Relaxed structures: P63/mmc MnSb(10-11) on P63mc MgTe(10-10)

5 cells of MnSb(10-11) on 4 of MgTe(10-10), with [01-1-1] along [1-210]; the film is strained by −0.7% and −2.5% in the plane and +1.7% along its normal. The learned potential PET-MAD placed the film on the substrate, for up to three pairs of terminations. DFT then relaxed up to 6 Å on each side of the interface, with the rest of the substrate held and the rest of the film rigid, and the same atoms of each slab alone.

The interface (40 Mg, 40 Mn, 40 Sb and 40 Te atoms), relaxed in r2SCAN+rVV10:
160
Lattice="-9.1088 0 0 -4.5544 -14.8723 0 0 0 43.2" pbc="T T F"
Te -9.111 -10.448 6.784
Te -4.556 -10.448 6.784
Te -9.111 -3.012 6.784
Te -4.556 -3.012 6.784
Mg -9.107 -7.933 7.644
Mg -4.553 -7.933 7.644
Mg -9.107 -0.497 7.644
Mg -4.553 -0.497 7.644
Mg -11.387 -11.123 8.207
Mg -6.832 -11.123 8.207
Mg -6.832 -3.687 8.207
Mg -2.278 -3.687 8.207
Te -11.383 -13.992 8.341
Te -6.829 -13.992 8.341
Te -6.829 -6.555 8.341
Te -2.275 -6.555 8.341
Te -11.386 -10.237 10.912
Te -6.832 -10.237 10.912
Te -6.832 -2.801 10.912
Te -2.277 -2.801 10.912
Mg -11.387 -7.453 11.003
Mg -6.833 -7.453 11.003
Mg -6.833 -0.017 11.003
Mg -2.279 -0.017 11.003
Te -9.109 -13.926 12.257
Te -4.554 -13.926 12.257
Mg -9.109 -11.134 12.257
Mg -4.554 -11.134 12.257
Te -9.109 -6.49 12.257
Te -4.554 -6.49 12.257
Mg -9.109 -3.698 12.257
Mg -4.554 -3.698 12.257
Mg -9.109 -14.852 14.886
Mg -4.554 -14.852 14.886
Te -9.109 -10.208 14.886
Te -4.554 -10.208 14.886
Mg -9.109 -7.416 14.886
Mg -4.554 -7.416 14.886
Te -9.109 -2.772 14.886
Te -4.554 -2.772 14.886
Te -11.386 -13.926 16.201
Te -6.832 -13.926 16.201
Mg -11.386 -11.134 16.201
Mg -6.832 -11.134 16.201
Te -6.832 -6.49 16.201
Te -2.277 -6.49 16.201
Mg -6.832 -3.698 16.201
Mg -2.277 -3.698 16.201
Mg -11.386 -14.852 18.83
Mg -6.832 -14.852 18.83
Te -11.386 -10.208 18.83
Te -6.832 -10.208 18.83
Mg -6.832 -7.416 18.83
Mg -2.277 -7.416 18.83
Te -6.832 -2.772 18.83
Te -2.277 -2.772 18.83
Te -9.127 -13.829 20
Mg -4.559 -3.813 20.005
Te -9.116 -6.406 20.056
Te -4.566 -13.895 20.195
Mg -9.1 -11.062 20.161
Te -4.533 -6.579 20.18
Mg -4.544 -11.065 20.296
Mg -9.12 -3.625 20.267
Te -4.527 -2.79 22.542
Mg -4.63 -0.047 22.5
Te -8.419 -10.021 22.652
Mg -8.884 -7.302 22.662
Mg -4.829 -14.847 22.807
Mg -4.323 -7.26 22.899
Te -4.043 -10.075 23.023
Te -9.418 -2.784 23.003
Te -6.728 -5.904 23.672
Te -7.153 -13.864 23.976
Mg -6.808 -2.356 24.003
Te -11.459 -14.335 24.058
Te -11.046 -6.332 24.154
Mg -2.967 -3.776 24.613
Mg -10.018 -10.685 24.742
Mg -6.416 -10.288 24.721
Mn -8.646 -4.452 25.409
Mn -9.513 -13.327 25.676
Mn -3.515 -10.351 25.682
Mn -2.381 -1.116 25.729
Mn -6.14 -7.301 25.829
Sb -6.871 -2.755 26.83
Sb -7.888 -11.591 26.926
Sb -10.614 -8.769 26.886
Sb -4.286 -5.637 26.919
Sb -5.079 -14.554 27.021
Mn -10.67 -6.011 27.062
Mn -6.963 -0.014 27.12
Mn -7.908 -8.922 27.246
Mn -4.12 -2.978 27.208
Mn -5.141 -11.87 27.27
Sb -1.381 -3.223 27.266
Sb -11.479 -12.156 27.408
Sb -5.161 -9.159 27.481
Sb -7.972 -6.218 27.514
Sb -4.266 -0.302 27.542
Mn -6.957 -13.511 28.744
Mn -3.29 -7.566 28.684
Mn -6.077 -4.588 28.724
Mn -8.703 -1.651 28.691
Mn -9.693 -10.546 28.791
Sb -11.458 -14.86 29.978
Sb -5.097 -11.886 30.019
Sb -7.849 -8.908 30.013
Sb -10.569 -5.947 29.952
Sb -4.199 -2.972 29.982
Mn -5.092 -9.147 30.247
Mn -1.457 -3.23 30.161
Mn -11.484 -12.149 30.251
Mn -7.837 -6.195 30.269
Mn -4.161 -0.252 30.281
Sb -11.47 -9.423 30.535
Sb -5.088 -6.428 30.522
Sb -1.415 -0.519 30.514
Sb -8.744 -12.408 30.555
Sb -7.831 -3.485 30.555
Mn -13.262 -13.743 31.775
Mn -6.886 -10.768 31.775
Mn -9.619 -7.794 31.775
Mn -3.243 -4.819 31.775
Mn -5.975 -1.845 31.775
Sb -11.43 -12.111 33.062
Sb -5.054 -9.137 33.062
Sb -7.787 -6.162 33.062
Sb -1.411 -3.188 33.062
Sb -4.143 -0.213 33.062
Mn -8.696 -12.38 33.319
Mn -11.428 -9.405 33.319
Mn -5.052 -6.431 33.319
Mn -7.785 -3.457 33.319
Mn -1.409 -0.482 33.319
Sb -5.961 -12.649 33.577
Sb -8.694 -9.674 33.577
Sb -2.317 -6.7 33.577
Sb -5.05 -3.725 33.577
Sb -7.783 -0.751 33.577
Mn -10.505 -13.992 34.864
Mn -4.129 -11.017 34.864
Mn -6.862 -8.043 34.864
Mn -9.595 -5.068 34.864
Mn -3.218 -2.094 34.864
Sb -8.674 -12.36 36.151
Sb -11.406 -9.386 36.151
Sb -5.03 -6.411 36.151
Sb -7.763 -3.437 36.151
Sb -1.387 -0.462 36.151
Mn -5.939 -12.629 36.408
Mn -8.672 -9.654 36.408
Mn -2.295 -6.68 36.408
Mn -5.028 -3.706 36.408
Mn -7.761 -0.731 36.408
Sb -12.313 -12.898 36.665
Sb -5.937 -9.923 36.665
Sb -8.67 -6.949 36.665
Sb -2.293 -3.974 36.665
Sb -5.026 -1 36.665

The strained slab of P63/mmc MnSb(10-11) alone (40 Mn and 40 Sb atoms), relaxed in r2SCAN+rVV10:
80
Lattice="-9.1088 0 0 -4.5544 -14.8723 0 0 0 25.6" pbc="T T F"
Mn -9.479 -13.075 7.501
Mn -3.103 -10.1 7.501
Mn -5.835 -7.126 7.501
Mn -8.568 -4.151 7.501
Mn -2.192 -1.177 7.501
Sb -4.887 -14.453 8.439
Sb -7.62 -11.478 8.439
Sb -10.352 -8.504 8.439
Sb -3.976 -5.529 8.439
Sb -6.709 -2.555 8.439
Mn -11.382 -14.807 8.961
Mn -5.005 -11.833 8.961
Mn -7.738 -8.858 8.961
Mn -10.471 -5.884 8.961
Mn -4.095 -2.909 8.961
Sb -11.407 -12.104 9.069
Sb -5.03 -9.13 9.069
Sb -7.763 -6.155 9.069
Sb -1.387 -3.181 9.069
Sb -4.12 -0.206 9.069
Mn -6.806 -13.452 10.323
Mn -9.538 -10.477 10.323
Mn -3.162 -7.503 10.323
Mn -5.895 -4.528 10.323
Mn -8.628 -1.554 10.323
Sb -11.36 -14.821 11.698
Sb -4.983 -11.847 11.698
Sb -7.716 -8.872 11.698
Sb -10.449 -5.898 11.698
Sb -4.072 -2.923 11.698
Mn -11.341 -12.091 11.9
Mn -4.965 -9.116 11.9
Mn -7.698 -6.142 11.9
Mn -1.322 -3.167 11.9
Mn -4.054 -0.193 11.9
Sb -8.607 -12.35 12.184
Sb -11.339 -9.375 12.184
Sb -4.963 -6.401 12.184
Sb -7.696 -3.426 12.184
Sb -1.32 -0.452 12.184
Mn -13.151 -13.709 13.444
Mn -6.775 -10.735 13.444
Mn -9.508 -7.76 13.444
Mn -3.131 -4.786 13.444
Mn -5.864 -1.811 13.444
Sb -11.319 -12.078 14.73
Sb -4.943 -9.103 14.73
Sb -7.676 -6.129 14.73
Sb -1.3 -3.154 14.73
Sb -4.032 -0.18 14.73
Mn -8.585 -12.346 14.988
Mn -11.317 -9.372 14.988
Mn -4.941 -6.397 14.988
Mn -7.674 -3.423 14.988
Mn -1.298 -0.448 14.988
Sb -5.85 -12.615 15.245
Sb -8.583 -9.64 15.245
Sb -2.207 -6.666 15.245
Sb -4.939 -3.692 15.245
Sb -7.672 -0.717 15.245
Mn -10.394 -13.958 16.532
Mn -4.018 -10.983 16.532
Mn -6.751 -8.009 16.532
Mn -9.483 -5.035 16.532
Mn -3.107 -2.06 16.532
Sb -8.563 -12.327 17.819
Sb -11.295 -9.352 17.819
Sb -4.919 -6.378 17.819
Sb -7.652 -3.403 17.819
Sb -1.276 -0.429 17.819
Mn -5.828 -12.595 18.076
Mn -8.561 -9.621 18.076
Mn -2.184 -6.646 18.076
Mn -4.917 -3.672 18.076
Mn -7.65 -0.697 18.076
Sb -12.202 -12.864 18.334
Sb -5.826 -9.889 18.334
Sb -8.559 -6.915 18.334
Sb -2.182 -3.94 18.334
Sb -4.915 -0.966 18.334

The interface (40 Mg, 40 Mn, 40 Sb and 40 Te atoms), relaxed in r2SCAN+rVV10:
160
Lattice="-9.1088 0 0 -4.5544 -14.8723 0 0 0 44.8" pbc="T T F"
Te -9.111 -10.448 7.037
Te -4.556 -10.448 7.037
Te -9.111 -3.012 7.037
Te -4.556 -3.012 7.037
Mg -9.107 -7.933 7.897
Mg -4.553 -7.933 7.897
Mg -9.107 -0.497 7.897
Mg -4.553 -0.497 7.897
Mg -11.387 -11.123 8.46
Mg -6.832 -11.123 8.46
Mg -6.832 -3.687 8.46
Mg -2.278 -3.687 8.46
Te -11.383 -13.992 8.594
Te -6.829 -13.992 8.594
Te -6.829 -6.555 8.594
Te -2.275 -6.555 8.594
Te -11.386 -10.237 11.164
Te -6.832 -10.237 11.164
Te -6.832 -2.801 11.164
Te -2.277 -2.801 11.164
Mg -11.387 -7.453 11.256
Mg -6.833 -7.453 11.256
Mg -6.833 -0.017 11.256
Mg -2.279 -0.017 11.256
Te -9.109 -13.926 12.509
Te -4.554 -13.926 12.509
Mg -9.109 -11.134 12.509
Mg -4.554 -11.134 12.509
Te -9.109 -6.49 12.509
Te -4.554 -6.49 12.509
Mg -9.109 -3.698 12.509
Mg -4.554 -3.698 12.509
Mg -9.109 -14.852 15.139
Mg -4.554 -14.852 15.139
Te -9.109 -10.208 15.139
Te -4.554 -10.208 15.139
Mg -9.109 -7.416 15.139
Mg -4.554 -7.416 15.139
Te -9.109 -2.772 15.139
Te -4.554 -2.772 15.139
Te -11.386 -13.926 16.453
Te -6.832 -13.926 16.453
Mg -11.386 -11.134 16.453
Mg -6.832 -11.134 16.453
Te -6.832 -6.49 16.453
Te -2.277 -6.49 16.453
Mg -6.832 -3.698 16.453
Mg -2.277 -3.698 16.453
Mg -11.386 -14.852 19.083
Mg -6.832 -14.852 19.083
Te -11.386 -10.208 19.083
Te -6.832 -10.208 19.083
Mg -6.832 -7.416 19.083
Mg -2.277 -7.416 19.083
Te -6.832 -2.772 19.083
Te -2.277 -2.772 19.083
Te -4.547 -13.851 20.319
Te -9.107 -6.465 20.341
Te -9.114 -13.913 20.365
Mg -9.124 -11.125 20.386
Mg -9.109 -3.685 20.392
Mg -4.552 -3.711 20.423
Mg -4.547 -11.054 20.478
Te -4.554 -6.514 20.463
Mg -13.635 -14.847 22.895
Te -9.259 -10.12 22.986
Mg -9.159 -7.318 22.969
Te -8.968 -2.742 23
Mg -4.611 -0.02 22.964
Te -4.638 -2.787 23.08
Te -4.599 -10.133 23.172
Mg -4.543 -7.308 23.166
Te -6.833 -14.011 24.145
Mg -6.991 -11.242 24.146
Te -11.405 -13.892 24.24
Te -2.207 -6.061 24.206
Mg -2.212 -3.253 24.349
Mg -11.417 -11.116 24.439
Te -6.932 -6.648 24.444
Mg -6.848 -3.811 24.541
Sb -6.972 -2.029 26.823
Sb -5.169 -13.737 26.94
Sb -7.734 -10.781 26.886
Sb -10.618 -8.027 26.907
Mn -11.449 -14.112 26.977
Mn -7.801 -7.961 26.959
Mn -1.623 -5.24 26.958
Sb -4.395 -4.884 26.962
Sb -1.615 -2.493 27.198
Sb -11.476 -11.371 27.349
Mn -5.039 -11.075 27.314
Mn -4.278 -2.163 27.276
Sb -8.763 -14.354 27.427
Sb -5.159 -8.431 27.457
Sb -8.076 -5.336 27.554
Mn -8.838 -0.904 28.493
Mn -3.335 -6.821 28.616
Mn -6.999 -12.737 28.664
Mn -9.598 -9.813 28.652
Mn -6.156 -3.83 28.714
Sb -11.548 -14.154 29.834
Sb -7.843 -8.127 29.874
Sb -10.628 -5.212 29.86
Sb -5.188 -11.158 30.025
Sb -4.303 -2.242 30.003
Mn -11.544 -11.427 30.145
Mn -1.57 -2.497 30.081
Mn -8.82 -14.4 30.192
Mn -5.13 -8.438 30.209
Mn -7.924 -5.443 30.262
Sb -6.057 -14.649 30.402
Sb -11.49 -8.703 30.407
Sb -5.162 -5.715 30.435
Sb -8.808 -11.691 30.477
Sb -7.954 -2.72 30.455
Mn -4.215 -13.055 31.731
Mn -6.997 -10.029 31.737
Mn -9.711 -7.077 31.721
Mn -3.308 -4.113 31.729
Mn -6.101 -1.116 31.732
Sb -8.784 -14.361 32.981
Sb -11.517 -11.386 32.981
Sb -5.141 -8.412 32.981
Sb -7.873 -5.438 32.981
Sb -1.497 -2.463 32.981
Mn -6.05 -14.63 33.238
Mn -8.782 -11.655 33.238
Mn -11.515 -8.681 33.238
Mn -5.139 -5.706 33.238
Mn -7.871 -2.732 33.238
Sb -6.048 -11.924 33.495
Sb -8.78 -8.949 33.495
Sb -2.404 -5.975 33.495
Sb -5.137 -3 33.495
Sb -7.869 -0.026 33.495
Mn -10.592 -13.267 34.782
Mn -4.216 -10.292 34.782
Mn -6.949 -7.318 34.782
Mn -9.681 -4.343 34.782
Mn -3.305 -1.369 34.782
Sb -6.027 -14.61 36.069
Sb -8.76 -11.635 36.069
Sb -11.493 -8.661 36.069
Sb -5.117 -5.686 36.069
Sb -7.849 -2.712 36.069
Mn -6.026 -11.904 36.327
Mn -8.758 -8.93 36.327
Mn -2.382 -5.955 36.327
Mn -5.115 -2.981 36.327
Mn -7.847 -0.006 36.327
Sb -12.4 -12.173 36.584
Sb -6.024 -9.198 36.584
Sb -8.756 -6.224 36.584
Sb -2.38 -3.249 36.584
Sb -5.113 -0.275 36.584
Mn -7.835 -13.516 37.871
Mn -10.568 -10.541 37.871
Mn -4.192 -7.567 37.871
Mn -6.924 -4.592 37.871
Mn -0.548 -1.618 37.871

The strained slab of P63/mmc MnSb(10-11) alone (40 Mn and 40 Sb atoms), relaxed in r2SCAN+rVV10:
80
Lattice="-9.1088 0 0 -4.5544 -14.8723 0 0 0 25.6" pbc="T T F"
Sb -5.133 -13.727 7.311
Sb -7.866 -10.752 7.311
Sb -10.598 -7.778 7.311
Sb -4.222 -4.803 7.311
Sb -6.955 -1.829 7.311
Mn -11.51 -13.979 7.7
Mn -5.134 -11.005 7.7
Mn -7.866 -8.03 7.7
Mn -10.599 -5.056 7.7
Mn -4.223 -2.082 7.7
Sb -8.844 -14.282 7.816
Sb -11.577 -11.308 7.816
Sb -5.2 -8.333 7.816
Sb -7.933 -5.359 7.816
Sb -1.557 -2.384 7.816
Mn -7.008 -12.685 9.055
Mn -9.741 -9.711 9.055
Mn -3.365 -6.736 9.055
Mn -6.097 -3.762 9.055
Mn -8.83 -0.787 9.055
Sb -11.577 -14.058 10.425
Sb -5.201 -11.083 10.425
Sb -7.934 -8.109 10.425
Sb -10.667 -5.135 10.425
Sb -4.29 -2.16 10.425
Mn -8.849 -14.32 10.607
Mn -11.582 -11.345 10.607
Mn -5.206 -8.371 10.607
Mn -7.939 -5.397 10.607
Mn -1.562 -2.422 10.607
Sb -6.097 -14.57 10.879
Sb -8.829 -11.596 10.879
Sb -11.562 -8.621 10.879
Sb -5.186 -5.647 10.879
Sb -7.918 -2.672 10.879
Mn -4.269 -12.958 12.201
Mn -7.002 -9.983 12.201
Mn -9.735 -7.009 12.201
Mn -3.359 -4.034 12.201
Mn -6.091 -1.06 12.201
Sb -8.81 -14.293 13.444
Sb -11.543 -11.319 13.444
Sb -5.167 -8.345 13.444
Sb -7.899 -5.37 13.444
Sb -1.523 -2.396 13.444
Mn -6.075 -14.562 13.701
Mn -8.808 -11.588 13.701
Mn -11.541 -8.613 13.701
Mn -5.165 -5.639 13.701
Mn -7.897 -2.664 13.701
Sb -12.45 -14.831 13.958
Sb -6.073 -11.856 13.958
Sb -8.806 -8.882 13.958
Sb -2.43 -5.907 13.958
Sb -5.162 -2.933 13.958
Mn -10.618 -13.199 15.245
Mn -4.242 -10.225 15.245
Mn -6.974 -7.25 15.245
Mn -9.707 -4.276 15.245
Mn -3.331 -1.301 15.245
Sb -6.053 -14.542 16.532
Sb -8.786 -11.568 16.532
Sb -11.518 -8.593 16.532
Sb -5.142 -5.619 16.532
Sb -7.875 -2.644 16.532
Mn -12.427 -14.811 16.789
Mn -6.051 -11.836 16.789
Mn -8.784 -8.862 16.789
Mn -2.408 -5.888 16.789
Mn -5.14 -2.913 16.789
Sb -12.425 -12.105 17.047
Sb -6.049 -9.131 17.047
Sb -8.782 -6.156 17.047
Sb -2.406 -3.182 17.047
Sb -5.138 -0.207 17.047
Mn -7.861 -13.448 18.334
Mn -10.594 -10.474 18.334
Mn -4.217 -7.499 18.334
Mn -6.95 -4.525 18.334
Mn -0.574 -1.55 18.334
